Relaxed structures from a DFT study of these cases:
- bulk wurtzite Al0.75Sc0.25N; ordered alloy with zigzag chains of the rarer cation, stress-free
- bulk fluorite-type CoSi2; stress-free
- a shorted capacitor of wurtzite Al0.75Sc0.25N (0001) between Si-ended CoSi2(111) electrodes; 8 cation planes thick, ordered alloy with zigzag chains of the rarer cation, fluorite-type CoSi2 strained to fit the film, abrupt single-domain model

They can include metastable forms, forms that only their symmetry keeps from distorting, and reference structures, such as a clean host or a free molecule. Many lattices were held, and may come from another functional. Learned potentials proposed many of the starting structures, and made any amorphous part.

A periodic stack of film and electrode (24 Al, 9 Co, 32 N, 8 Sc and 18 Si atoms), relaxed in r2SCAN+rVV10 with its third lattice vector free:
91
Lattice="6.4267 0 0 -3.2458 5.5843 0 2.6096 0.6687 29.4732" pbc="T T T"
N 4.846 2.81 1.825
N 1.667 2.966 1.83
N 0.128 5.496 1.819
N 3.121 5.587 2.019
Sc 1.698 0.98 2.369
Al 0.049 3.728 2.432
Al 4.81 0.959 2.466
Al 3.244 3.75 2.453
N 4.724 1.023 4.332
N 3.246 3.618 4.329
N 0.016 3.726 4.344
N 1.726 0.997 4.5
Al 1.641 2.831 4.946
Al 4.832 2.805 4.938
Al 0.021 5.585 4.949
Sc 3.171 5.586 4.907
N 4.857 2.813 6.85
N 1.635 2.946 6.825
N 0.128 5.53 6.827
N 3.149 5.559 7.03
Sc 1.703 0.982 7.43
Al 0.038 3.746 7.434
Al 4.836 0.961 7.455
Al 3.24 3.716 7.454
N 4.73 1.018 9.33
N 3.234 3.594 9.33
N 0.011 3.733 9.351
N 1.72 0.991 9.555
Al 4.83 2.798 9.947
Sc 3.157 5.561 9.913
Al 1.628 2.838 9.964
Al 0.033 5.581 9.966
N 1.629 2.961 11.836
N 0.143 5.524 11.839
N 4.855 2.811 11.869
N 3.136 5.545 12.026
Sc 1.696 0.978 12.362
Al 4.842 0.955 12.476
Al 3.233 3.714 12.473
Al 0.039 3.751 12.461
N 1.741 1.004 14.441
N 4.758 1.015 14.36
N 3.236 3.602 14.356
N 0.015 3.741 14.388
Al 4.83 2.799 14.942
Sc 3.219 5.582 14.917
Al 1.637 2.801 14.967
Al 0.014 5.621 14.963
N 0.085 5.576 16.848
N 4.843 2.807 16.872
N 1.61 2.885 16.859
N 3.174 5.53 17.02
Al 4.874 0.949 17.434
Al 0.006 3.776 17.364
Al 3.21 3.678 17.464
Sc 1.678 0.968 17.788
Si 3.852 1.083 19.771
Si 0.567 2.933 19.776
Si 3.789 4.751 19.81
Co 6.011 1.041 20.313
Co 2.714 2.914 20.279
Co -0.493 4.805 20.253
Si 4.895 2.911 21.079
Si 1.649 4.787 21.139
Si 1.712 1.055 21.168
Si 5.978 1.046 22.603
Si 2.733 2.93 22.595
Si -0.475 4.791 22.578
Co 4.887 2.914 23.315
Co 8.161 1.034 23.505
Co 1.629 4.809 23.519
Si 7.003 2.883 23.945
Si 3.808 4.734 23.964
Si 3.884 1.152 24.108
Si 5.08 3.297 25.64
Si 2.154 1.655 25.81
Si 1.931 5.524 25.831
Co 0.965 3.554 25.959
Co 4.161 5.39 26.003
Co 4.134 1.649 27.01
Si 6.532 1.754 27.056
Si 2.969 3.748 27.095
Si 6.173 5.056 27.066
N 7.111 1.74 28.749
N 2.661 4.28 28.84
N 5.878 4.449 28.782
N 4.301 1.672 29.118
Sc 8.917 0.835 29.365
Al 0.965 3.502 29.386
Al 4.325 3.497 29.432
Al 2.535 6.187 29.429
